Relaxed structures from a DFT study of these cases:
- a Si vacancy with added 3 H near the interface of SiO2 on the polar faces of 4H-SiC
- a Si vacancy near the interface of SiO2 on the polar faces of 4H-SiC

They can include metastable forms and reference structures, such as a clean host or a free molecule. Learned potentials proposed many of the starting structures, and made any amorphous part.

A periodic cell (C91H11O63Si119, charge -1), relaxed in HSE06:
284
Lattice="11.0972 0 0 -0.4268 11.089 0 -0.8096 0.6209 25.9901" pbc="T T T"
C 4.059 4.635 0.508
C 3.167 7.626 0.634
C 7.964 1.048 0.737
C 4.935 1.634 0.653
C 0.969 5.301 0.728
C 6.154 6.864 0.708
C 8.272 9.032 0.707
C 10.851 0.114 0.774
C 1.887 2.382 0.766
C 10.014 3.053 0.797
C 7.032 3.892 0.784
C 9.184 6.069 0.81
C 0.183 8.291 0.81
C 5.306 9.818 0.786
C 2.318 10.562 0.767
Si 3.628 2.898 1.24
Si 2.752 5.852 1.179
Si 5.736 5.13 1.301
Si 4.876 8.087 1.34
Si 7.034 10.328 1.28
Si 1.46 0.663 1.389
Si 6.598 2.176 1.358
Si 0.607 3.58 1.394
Si 8.737 4.321 1.398
Si -0.226 6.585 1.442
Si 7.853 7.323 1.355
Si 1.895 8.82 1.353
Si 9.981 9.501 1.384
Si 4.035 11.044 1.37
Si 9.633 1.366 1.506
C 2.753 5.843 3.125
C 6.596 2.151 3.238
C 3.622 2.898 3.161
C 5.728 5.112 3.197
C 7.877 7.32 3.234
C 4.879 8.073 3.219
C 1.907 8.806 3.235
C 7.035 10.313 3.193
C 4.036 11.036 3.244
C 1.47 0.669 3.263
C 9.603 1.389 3.336
C 0.62 3.609 3.265
C 8.737 4.357 3.265
C -0.22 6.572 3.29
C 10 9.522 3.259
Si 5.311 3.386 3.846
Si 2.343 4.125 3.824
Si 4.45 6.343 3.829
Si 6.592 8.572 3.841
Si 6.172 0.429 3.866
Si 3.186 1.18 3.86
Si 0.212 1.896 3.925
Si 8.299 2.634 3.895
Si 10.447 4.845 3.896
Si 7.439 5.595 3.857
Si 1.499 7.072 3.854
Si 9.584 7.805 3.89
Si 3.609 9.307 3.872
Si 0.619 10.027 3.883
Si 8.727 10.751 3.902
C 5.315 3.378 5.737
C 2.346 4.124 5.726
C 7.445 5.596 5.741
C 4.457 6.344 5.727
C 1.497 7.074 5.741
C 6.592 8.566 5.735
C 6.172 0.416 5.75
C 3.185 1.174 5.755
C 0.203 1.898 5.792
C 8.299 2.632 5.769
C 10.446 4.85 5.768
C 9.59 7.809 5.764
C 3.611 9.304 5.761
C 0.622 10.032 5.769
C 8.727 10.755 5.775
Si 1.484 0.669 6.406
Si 9.581 1.396 6.388
Si 6.587 2.136 6.38
Si 3.615 2.893 6.388
Si 0.644 3.629 6.381
Si 8.73 4.362 6.375
Si 5.732 5.107 6.358
Si 2.765 5.841 6.38
Si -0.211 6.58 6.372
Si 7.871 7.329 6.361
Si 4.888 8.067 6.386
Si 1.907 8.801 6.388
Si 10.012 9.533 6.401
Si 7.019 10.279 6.397
Si 4.038 11.029 6.392
C 8.736 4.359 8.246
C 5.732 5.106 8.227
C -0.205 6.584 8.24
C 7.873 7.334 8.223
C 1.483 0.672 8.288
C 9.582 1.393 8.252
C 6.585 2.124 8.255
C 3.616 2.89 8.279
C 0.649 3.628 8.251
C 2.76 5.838 8.263
C 4.891 8.064 8.287
C 1.904 8.803 8.264
C 10.011 9.539 8.277
C 7.02 10.284 8.275
C 4.035 11.028 8.276
Si 10.046 3.107 8.85
Si 6.996 3.855 8.836
Si 9.171 6.118 8.826
Si 7.881 0.918 8.92
Si 4.884 1.657 8.943
Si 1.914 2.404 8.926
Si 4.039 4.614 8.918
Si 1.057 5.345 8.911
Si 6.182 6.819 8.88
Si 3.175 7.564 8.906
Si 0.198 8.306 8.902
Si 8.295 9.047 8.907
Si 5.315 9.799 8.923
Si 2.336 10.524 8.918
Si -0.66 11.269 8.909
C 10.061 3.094 10.704
C 6.997 3.827 10.68
C 9.188 6.118 10.667
C 6.28 6.724 10.737
C 7.901 0.932 10.822
C 1.913 2.413 10.825
C 4.046 4.622 10.818
C 1.049 5.327 10.811
C 3.05 7.533 10.77
C 0.173 8.304 10.785
C 8.287 9.047 10.796
C 5.343 9.927 10.792
C 2.331 10.527 10.802
C -0.664 11.278 10.794
C 4.877 1.675 10.863
Si 8.741 4.355 11.089
H 5.579 7.391 11.227
H 3.981 7.816 11.25
H 5.133 8.98 11.283
Si 1.477 0.678 11.409
Si 6.616 2.158 11.448
Si 5.793 5.064 11.401
Si -0.245 6.559 11.395
Si 7.915 7.29 11.404
Si 1.867 8.807 11.428
Si 10.003 9.547 11.393
Si 9.597 1.434 11.453
Si 3.605 2.918 11.499
Si 0.605 3.62 11.456
Si 2.749 5.832 11.458
Si 7.038 10.303 11.459
Si 4.019 11.031 11.494
C 8.746 4.344 12.81
C 1.481 0.683 13.264
C 5.824 5.088 13.28
C 2.791 5.866 13.349
C -0.276 6.535 13.29
C 7.908 7.276 13.298
C 1.885 8.801 13.297
C 10.019 9.565 13.255
C 7.029 10.288 13.344
C 9.593 1.46 13.423
C 6.628 2.181 13.371
C 0.572 3.631 13.405
C 4.021 10.992 13.407
C 3.586 2.93 13.455
C 4.93 8.076 13.633
Si 10.201 4.798 13.836
Si 7.643 5.445 13.788
Si 9.604 7.819 13.843
Si 8.361 2.886 13.863
Si 4.572 6.352 13.941
Si 1.435 7.076 13.887
Si 0.624 10.045 13.88
Si 8.735 10.782 13.928
Si 6.172 0.432 13.961
Si 3.169 1.153 13.959
Si 0.232 1.88 13.99
Si 5.356 3.418 13.955
Si 2.258 4.212 14.033
Si 6.627 8.524 14.001
Si 3.589 9.195 14.066
C 8.73 4.408 15.123
H 1.272 7.125 15.336
O 9.607 7.964 15.475
O 0.647 10.228 15.523
O 6.065 0.471 15.583
O 2.948 1.044 15.591
O 5.521 3.559 15.596
O 4.732 6.05 15.573
O 7.073 8.581 15.624
O 8.788 10.54 15.562
O 0.429 1.667 15.655
O 2 4.479 15.656
O 3.194 9.023 15.7
Si 8.556 9.025 16.125
Si 1.529 0.545 16.21
H 8.714 4.446 16.209
Si 5.166 4.833 16.525
Si 6.211 0.782 17.139
H 10.392 1.754 17.066
Si 2.411 5.121 17.091
O 2.458 6.733 17.11
Si 3.039 8.256 17.116
O 7.448 1.8 17.332
O 3.865 4.499 17.433
O 4.887 1.507 17.749
O 6.257 5.208 17.657
O 8.824 8.971 17.699
O 4.514 8.22 17.775
O 1.234 11.473 17.813
O 10.022 1.569 17.939
O 6.05 10.447 17.874
O 2.038 9.045 18.126
O 1.499 4.581 18.322
Si 8.613 2.173 18.38
O 8.721 3.793 18.525
Si 5.568 9.089 18.611
O 8.945 6.497 18.716
Si 8.398 8.013 18.918
Si 1.466 10.311 18.944
O 6.787 8.1 18.992
Si 4.535 2.226 19.158
O 2.968 2.589 19.308
Si 5.859 5.033 19.251
O 5.445 3.495 19.491
Si 8.682 5.093 19.487
Si 1.871 3.712 19.646
H 4.824 5.961 19.7
O 0.054 10.054 19.678
O 8.187 1.471 19.778
O 4.869 9.547 19.985
O 7.205 5.243 20.129
O 0.509 3.023 20.192
O 2.507 10.651 20.165
O 4.956 1.151 20.28
O 9.029 8.611 20.27
O 9.767 4.874 20.661
Si 4.058 10.753 20.659
Si 10.076 9.702 20.823
O 2.424 4.661 20.873
Si 8.669 1.179 21.28
Si -0.529 3.617 21.293
O 9.237 10.988 21.334
O 9.53 2.477 21.743
O 1.055 6.705 21.766
O -0.252 9.017 22.077
O 7.341 0.952 22.202
Si 1.651 5.25 22.172
O 4.521 10.674 22.215
O 0.405 4.23 22.49
Si 0.193 7.64 22.764
Si 5.62 11.53 23.055
O 9.973 6.793 23.222
O 2.534 5.497 23.508
O 5.217 1.566 23.836
O 1.145 7.926 24.048
O 8.834 4.462 24.124
O 4.12 3.702 24.238
O 9.758 2.034 24.336
O 5.073 5.998 24.32
O 3.931 8.187 24.283
O 6.671 8.252 24.298
O 2.38 10.12 24.348
O 6.168 10.658 24.289
O 0 11.252 24.349
O 2.625 1.586 24.38
O 8.711 10.38 24.356
Si 9.593 5.877 24.489
Si 3.678 5.176 24.612
Si 4.08 2.205 24.759
Si 5.314 7.518 24.834
Si 2.437 8.567 24.777
Si 7.312 9.68 24.844
Si 1.499 11.326 24.918
Si 9.632 11.631 24.904
Si 8.798 3.123 25.066
O -0.097 5.67 25.307
O 7.446 2.147 25.351
O 8.553 6.762 25.368
H 0.995 3.012 25.662
H 6.253 4.5 25.68
H -0.645 8.867 25.706
H 4.467 10.45 25.684

A periodic cell (C91H11O63Si119, charge +1), relaxed in HSE06:
284
Lattice="11.0972 0 0 -0.4268 11.089 0 -0.8096 0.6209 25.9901" pbc="T T T"
C 4.06 4.638 0.503
C 4.933 1.637 0.649
C 3.17 7.628 0.629
C 7.964 1.05 0.73
C 0.97 5.303 0.722
C 6.156 6.866 0.702
C 8.274 9.033 0.702
C 10.851 0.116 0.767
C 1.887 2.385 0.76
C 10.014 3.054 0.792
C 7.032 3.894 0.779
C 9.185 6.07 0.805
C 0.184 8.292 0.804
C 5.305 9.82 0.782
C 2.318 10.563 0.76
Si 3.627 2.902 1.227
Si 2.753 5.855 1.165
Si 6.597 2.179 1.345
Si 5.736 5.133 1.288
Si 7.855 7.324 1.344
Si 4.877 8.088 1.327
Si 1.896 8.822 1.339
Si 7.035 10.329 1.264
Si 1.459 0.665 1.375
Si 0.607 3.582 1.382
Si 8.738 4.322 1.387
Si -0.225 6.587 1.432
Si 9.982 9.502 1.371
Si 4.034 11.046 1.356
Si 9.634 1.368 1.494
C 2.753 5.846 3.123
C 6.596 2.154 3.233
C 3.621 2.902 3.156
C 5.728 5.115 3.193
C 7.878 7.321 3.23
C 4.879 8.075 3.213
C 1.906 8.808 3.229
C 7.036 10.315 3.187
C 4.035 11.038 3.238
C 1.469 0.671 3.256
C 9.603 1.391 3.33
C 0.62 3.611 3.261
C 8.737 4.359 3.26
C -0.219 6.573 3.286
C 10.001 9.523 3.253
Si 6.172 0.432 3.846
Si 3.184 1.183 3.841
Si 5.31 3.389 3.83
Si 2.342 4.128 3.81
Si 7.44 5.596 3.843
Si 4.45 6.346 3.814
Si 1.498 7.074 3.84
Si 6.593 8.573 3.822
Si 0.212 1.898 3.911
Si 8.3 2.636 3.879
Si 10.447 4.846 3.883
Si 9.585 7.806 3.875
Si 3.608 9.308 3.852
Si 0.619 10.03 3.867
Si 8.729 10.753 3.884
C 6.171 0.418 5.742
C 3.181 1.178 5.746
C 5.314 3.38 5.732
C 2.345 4.126 5.723
C 7.446 5.596 5.737
C 4.457 6.348 5.728
C 1.496 7.075 5.737
C 6.593 8.566 5.728
C 0.203 1.9 5.788
C 8.299 2.634 5.763
C 10.445 4.851 5.765
C 9.591 7.81 5.758
C 3.609 9.304 5.752
C 0.621 10.034 5.762
C 8.73 10.757 5.767
Si 5.734 5.109 6.34
Si 7.875 7.328 6.34
Si 1.481 0.671 6.388
Si 9.582 1.398 6.369
Si 6.588 2.139 6.357
Si 3.614 2.896 6.369
Si 0.642 3.631 6.368
Si 8.731 4.363 6.36
Si 2.763 5.843 6.364
Si -0.212 6.58 6.357
Si 4.889 8.073 6.359
Si 1.903 8.802 6.367
Si 10.013 9.533 6.382
Si 7.024 10.281 6.363
Si 4.032 11.032 6.355
C 9.581 1.394 8.247
C 6.584 2.126 8.247
C 8.735 4.358 8.245
C 5.731 5.107 8.223
C -0.205 6.583 8.238
C 7.878 7.334 8.214
C 1.48 0.673 8.284
C 3.615 2.89 8.275
C 0.648 3.628 8.251
C 2.761 5.838 8.261
C 4.89 8.066 8.296
C 1.899 8.804 8.256
C 10.011 9.539 8.273
C 7.031 10.287 8.258
C 4.02 11.035 8.255
Si 10.044 3.107 8.838
Si 6.997 3.857 8.823
Si 9.173 6.115 8.815
Si 5.32 9.826 8.845
Si 7.882 0.923 8.892
Si 4.885 1.656 8.909
Si 1.912 2.403 8.912
Si 4.04 4.612 8.901
Si 1.056 5.345 8.9
Si 6.196 6.816 8.857
Si 3.16 7.566 8.886
Si 0.194 8.303 8.888
Si 8.3 9.043 8.883
Si 2.325 10.522 8.897
Si -0.663 11.268 8.895
C 10.053 3.087 10.702
C 6.989 3.832 10.678
C 9.185 6.114 10.667
C 6.277 6.747 10.725
C 5.374 10.125 10.727
C 7.882 0.929 10.813
C 4.899 1.633 10.845
C 1.907 2.407 10.822
C 4.05 4.599 10.813
C 1.055 5.331 10.813
C 3.063 7.545 10.762
C 0.168 8.297 10.785
C 8.287 9.039 10.789
C 2.31 10.517 10.797
C -0.67 11.272 10.791
Si 8.738 4.351 11.088
H 5.572 7.484 11.097
H 4.022 7.901 11.122
Si 1.46 0.68 11.407
Si 5.781 5.072 11.394
Si -0.248 6.554 11.394
Si 7.92 7.284 11.4
Si 1.851 8.799 11.428
Si 10.008 9.546 11.393
Si 9.605 1.425 11.458
Si 6.615 2.16 11.456
Si 3.581 2.902 11.508
Si 0.601 3.62 11.455
Si 2.756 5.828 11.456
Si 7.077 10.28 11.492
Si 3.943 11 11.543
H 4.962 8.225 12.585
C 8.739 4.341 12.812
C 1.474 0.682 13.262
C 5.818 5.09 13.273
C -0.28 6.531 13.293
C 7.904 7.275 13.303
C 1.881 8.798 13.306
C 10.015 9.561 13.258
C 9.585 1.455 13.428
C 6.621 2.178 13.377
C 0.565 3.628 13.404
C 2.793 5.864 13.354
C 7.025 10.278 13.362
C 4.007 10.982 13.433
C 3.582 2.923 13.458
C 4.929 8.09 13.671
Si 10.195 4.793 13.842
Si 7.643 5.436 13.8
Si 8.359 2.885 13.875
Si 1.424 7.068 13.901
Si 9.61 7.816 13.855
Si 0.613 10.051 13.889
Si 8.747 10.781 13.948
Si 6.168 0.439 13.986
Si 3.147 1.16 13.979
Si 0.227 1.879 14
Si 5.35 3.417 13.965
Si 2.243 4.204 14.045
Si 4.553 6.288 13.967
Si 6.7 8.531 14.061
Si 3.52 9.235 14.14
C 8.723 4.404 15.132
H 1.275 7.125 15.349
O 9.6 7.96 15.482
O 0.65 10.226 15.526
O 6.056 0.452 15.594
O 2.94 1.034 15.6
O 5.513 3.602 15.592
O 4.774 6.11 15.584
O 8.782 10.527 15.573
O 0.429 1.665 15.654
O 1.988 4.488 15.654
O 7.073 8.57 15.665
O 3.222 8.994 15.736
Si 1.518 0.544 16.236
H 8.707 4.44 16.217
Si 8.572 9.02 16.169
Si 5.172 4.865 16.548
H 10.396 1.802 17.097
Si 2.388 5.116 17.108
O 2.438 6.731 17.107
Si 6.213 0.767 17.164
Si 3.033 8.24 17.178
O 7.454 1.781 17.326
O 3.857 4.522 17.414
O 4.886 1.495 17.749
O 6.256 5.237 17.672
O 8.834 8.963 17.731
O 4.513 8.198 17.807
O 1.226 11.47 17.827
O 10.017 1.56 17.949
O 6.046 10.42 17.87
O 2.025 9.052 18.14
O 1.485 4.563 18.325
Si 8.607 2.167 18.394
O 8.709 3.789 18.512
Si 5.568 9.078 18.645
O 8.946 6.489 18.718
Si 8.403 7.999 18.955
O 6.791 8.091 19.008
Si 1.453 10.315 18.976
Si 4.537 2.219 19.163
O 2.973 2.592 19.292
Si 5.869 5.033 19.277
O 5.455 3.489 19.463
Si 8.693 5.081 19.493
Si 1.868 3.699 19.66
H 4.827 5.951 19.727
O 0.037 10.054 19.686
O 8.173 1.464 19.783
O 4.859 9.548 20.001
O 7.219 5.234 20.143
O 0.516 2.999 20.202
O 2.501 10.654 20.181
O 4.955 1.147 20.282
O 9.031 8.598 20.3
O 9.788 4.86 20.648
Si 4.052 10.756 20.682
Si 10.071 9.702 20.849
O 2.423 4.662 20.868
Si 8.661 1.177 21.29
Si -0.521 3.604 21.302
O 9.225 10.986 21.341
O 9.524 2.476 21.742
O 1.054 6.706 21.76
O -0.241 9.025 22.091
O 7.334 0.953 22.207
Si 1.651 5.254 22.171
O 4.515 10.677 22.23
O 0.412 4.226 22.492
Si 0.197 7.639 22.766
Si 5.619 11.532 23.069
O 9.974 6.794 23.217
O 2.538 5.505 23.502
O 5.22 1.571 23.844
O 8.831 4.465 24.119
O 1.148 7.918 24.052
O 4.117 3.705 24.233
O 9.759 2.036 24.33
O 5.079 5.997 24.318
O 3.936 8.189 24.279
O 6.678 8.251 24.292
O 2.381 10.12 24.342
O 6.168 10.659 24.3
O -0.001 11.251 24.342
O 2.622 1.589 24.376
O 8.713 10.379 24.35
Si 9.592 5.879 24.482
Si 3.681 5.18 24.603
Si 4.075 2.209 24.754
Si 5.319 7.519 24.823
Si 2.441 8.567 24.768
Si 7.316 9.677 24.837
Si 1.498 11.326 24.907
Si 9.632 11.632 24.894
Si 8.797 3.125 25.056
O 7.448 2.147 25.347
O -0.098 5.667 25.303
O 8.556 6.767 25.366
H 0.995 3.015 25.656
H 6.253 4.504 25.675
H -0.644 8.867 25.7
H 4.465 10.451 25.679

A periodic cell (C91H11O63Si119, charge -1), relaxed in HSE06:
284
Lattice="11.0972 0 0 -0.4268 11.089 0 -0.8096 0.6209 25.9901" pbc="T T T"
C 4.057 4.63 0.507
C 3.165 7.62 0.634
C 7.962 1.042 0.737
C 4.932 1.629 0.653
C 0.967 5.295 0.727
C 6.152 6.858 0.707
C 8.27 9.027 0.706
C 10.848 0.109 0.773
C 1.885 2.377 0.765
C 10.012 3.047 0.796
C 7.03 3.885 0.783
C 9.181 6.062 0.809
C 0.18 8.285 0.808
C 5.303 9.813 0.785
C 2.316 10.556 0.766
Si 3.625 2.893 1.241
Si 2.749 5.847 1.18
Si 5.734 5.124 1.301
Si 4.874 8.082 1.34
Si 7.031 10.322 1.281
Si 1.457 0.658 1.389
Si 6.596 2.171 1.359
Si 0.605 3.574 1.394
Si 8.735 4.314 1.399
Si -0.229 6.579 1.441
Si 7.851 7.317 1.356
Si 1.892 8.814 1.353
Si 9.979 9.495 1.384
Si 4.033 11.038 1.37
Si 9.63 1.361 1.507
C 2.749 5.837 3.123
C 6.593 2.144 3.238
C 3.619 2.892 3.16
C 5.725 5.105 3.195
C 7.874 7.314 3.232
C 4.875 8.067 3.216
C 1.903 8.801 3.233
C 7.032 10.307 3.192
C 4.033 11.03 3.242
C 1.466 0.664 3.261
C 9.6 1.383 3.335
C 0.617 3.603 3.265
C 8.734 4.35 3.264
C -0.223 6.565 3.288
C 9.997 9.517 3.257
Si 5.308 3.379 3.846
Si 2.34 4.118 3.823
Si 4.447 6.336 3.827
Si 6.589 8.566 3.841
Si 6.169 0.422 3.869
Si 3.183 1.173 3.861
Si 0.208 1.89 3.926
Si 8.296 2.627 3.897
Si 10.443 4.838 3.896
Si 7.436 5.588 3.856
Si 1.495 7.066 3.852
Si 9.581 7.8 3.889
Si 3.606 9.301 3.872
Si 0.615 10.022 3.882
Si 8.723 10.745 3.904
C 5.312 3.369 5.737
C 2.342 4.116 5.725
C 7.442 5.589 5.738
C 4.453 6.336 5.721
C 1.493 7.067 5.738
C 6.588 8.558 5.731
C 6.168 0.408 5.751
C 3.182 1.167 5.754
C 0.198 1.892 5.793
C 8.294 2.625 5.77
C 10.442 4.844 5.768
C 9.588 7.803 5.761
C 3.607 9.296 5.756
C 0.617 10.027 5.765
C 8.721 10.749 5.775
Si 1.481 0.664 6.405
Si 9.575 1.388 6.391
Si 6.582 2.126 6.385
Si 3.612 2.884 6.389
Si 0.64 3.623 6.381
Si 8.726 4.355 6.375
Si 5.728 5.099 6.353
Si 2.762 5.834 6.375
Si -0.215 6.575 6.37
Si 7.869 7.323 6.355
Si 4.884 8.06 6.386
Si 1.903 8.797 6.382
Si 10.008 9.528 6.4
Si 7.013 10.269 6.404
Si 4.034 11.018 6.399
C 8.731 4.352 8.247
C 5.729 5.095 8.222
C -0.208 6.58 8.239
C 7.874 7.328 8.215
C 1.477 0.668 8.287
C 9.573 1.387 8.256
C 6.579 2.113 8.26
C 3.615 2.881 8.28
C 0.644 3.624 8.252
C 2.755 5.83 8.257
C 4.887 8.054 8.275
C 1.897 8.799 8.255
C 10.009 9.534 8.277
C 7.015 10.269 8.276
C 4.029 11.013 8.275
Si 10.04 3.1 8.848
Si 6.99 3.845 8.835
Si 9.167 6.113 8.822
Si 7.87 0.9 8.93
Si 1.912 2.399 8.922
Si 4.037 4.607 8.91
Si 1.056 5.342 8.905
Si 6.181 6.814 8.861
Si 3.17 7.561 8.887
Si 0.195 8.303 8.897
Si 8.289 9.043 8.902
Si 2.335 10.519 8.913
Si -0.665 11.265 8.907
Si 4.879 1.637 8.952
Si 5.309 9.787 8.982
C 10.059 3.097 10.705
C 6.989 3.832 10.682
C 9.187 6.115 10.668
C 6.274 6.737 10.723
C 7.901 0.923 10.835
C 1.908 2.415 10.823
C 4.042 4.621 10.814
C 1.057 5.337 10.812
C 3.061 7.547 10.756
C 0.172 8.305 10.786
C 8.289 9.045 10.793
C 5.33 9.888 10.79
C 2.325 10.528 10.798
C -0.665 11.279 10.794
C 4.864 1.669 10.874
Si 8.736 4.353 11.084
H 5.607 7.529 11.059
H 4.017 7.967 11.074
Si 1.478 0.677 11.399
Si 9.59 1.431 11.447
Si 6.606 2.147 11.439
Si 0.605 3.624 11.447
Si 5.781 5.079 11.383
Si 2.765 5.846 11.442
Si -0.245 6.562 11.386
Si 7.913 7.297 11.385
Si 1.87 8.814 11.41
Si 9.996 9.549 11.384
Si 6.97 10.264 11.429
Si 3.604 2.912 11.49
Si 4.054 10.969 11.461
H 4.978 8.286 12.576
C 8.741 4.347 12.808
C 1.478 0.687 13.26
C 5.819 5.093 13.271
C 2.793 5.869 13.348
C -0.276 6.537 13.289
C 7.904 7.281 13.297
C 1.887 8.805 13.297
C 10.017 9.566 13.254
C 7.024 10.283 13.346
C 9.589 1.463 13.425
C 6.623 2.181 13.375
C 0.568 3.634 13.404
C 4.017 10.989 13.412
C 3.582 2.933 13.455
C 4.93 8.09 13.659
Si 10.198 4.799 13.833
Si 7.643 5.445 13.788
Si 9.609 7.822 13.838
Si 3.166 1.156 13.95
Si 8.357 2.886 13.861
Si 5.351 3.416 13.949
Si 4.556 6.301 13.946
Si 1.43 7.079 13.885
Si 0.617 10.054 13.872
Si 8.732 10.786 13.921
Si 6.169 0.432 13.961
Si 0.228 1.881 13.985
Si 2.253 4.207 14.028
Si 6.694 8.549 14.037
Si 3.538 9.253 14.105
C 8.726 4.409 15.123
H 1.278 7.131 15.335
O 9.603 7.962 15.474
O 0.657 10.226 15.52
O 6.066 0.463 15.586
O 2.949 1.042 15.586
O 5.512 3.599 15.589
O 4.761 6.113 15.577
O 8.785 10.536 15.56
O 0.428 1.668 15.653
O 2.001 4.491 15.652
O 7.072 8.574 15.656
O 3.232 9.008 15.722
Si 8.572 9.029 16.138
Si 1.53 0.549 16.205
H 8.712 4.449 16.209
Si 5.172 4.869 16.525
Si 6.211 0.779 17.14
H 10.388 1.764 17.061
Si 2.402 5.126 17.09
O 2.446 6.74 17.114
Si 3.04 8.252 17.146
O 7.446 1.798 17.336
O 3.869 4.534 17.423
O 4.885 1.504 17.745
O 6.26 5.239 17.659
O 8.836 8.972 17.71
O 4.513 8.211 17.803
O 1.232 11.477 17.81
O 10.021 1.573 17.934
O 6.046 10.442 17.875
O 2.034 9.055 18.132
O 1.497 4.58 18.32
Si 8.612 2.173 18.382
O 8.716 3.793 18.525
Si 5.572 9.091 18.627
O 8.949 6.498 18.719
Si 8.406 8.014 18.929
Si 1.463 10.325 18.949
O 6.795 8.105 19
Si 4.54 2.229 19.152
O 2.975 2.598 19.299
Si 5.864 5.042 19.253
O 5.453 3.5 19.469
Si 8.686 5.092 19.49
Si 1.873 3.713 19.648
H 4.827 5.962 19.71
O 0.054 10.064 19.686
O 8.191 1.467 19.779
O 4.872 9.555 19.997
O 7.21 5.247 20.132
O 0.514 3.02 20.192
O 2.511 10.664 20.163
O 4.961 1.16 20.278
O 9.037 8.61 20.279
O 9.774 4.871 20.658
Si 4.06 10.765 20.666
Si 10.08 9.705 20.835
O 2.424 4.665 20.87
Si 8.67 1.179 21.285
Si -0.524 3.614 21.295
O 9.236 10.988 21.341
O 9.533 2.477 21.742
O 1.052 6.704 21.764
O -0.246 9.017 22.083
O 7.34 0.956 22.203
Si 1.653 5.252 22.173
O 4.517 10.687 22.22
O 0.411 4.227 22.489
Si 0.192 7.636 22.769
Si 5.622 11.535 23.064
O 9.971 6.788 23.221
O 2.537 5.5 23.505
O 5.221 1.572 23.843
O 8.834 4.455 24.12
O 1.144 7.917 24.051
O 4.108 3.697 24.235
O 9.756 2.027 24.334
O 5.073 5.992 24.319
O 3.93 8.181 24.282
O 6.668 8.249 24.296
O 2.376 10.113 24.346
O 6.169 10.654 24.288
O -0.002 11.248 24.348
O 2.626 1.577 24.377
O 8.71 10.374 24.354
Si 9.59 5.871 24.489
Si 3.677 5.173 24.615
Si 4.076 2.203 24.763
Si 5.313 7.513 24.835
Si 2.437 8.56 24.78
Si 7.311 9.675 24.846
Si 1.497 11.319 24.919
Si 9.631 11.626 24.906
Si 8.797 3.117 25.067
O -0.099 5.666 25.305
O 7.447 2.14 25.35
O 8.546 6.754 25.366
H 0.992 3.007 25.661
H 6.252 4.493 25.679
H -0.648 8.862 25.704
H 4.464 10.445 25.683
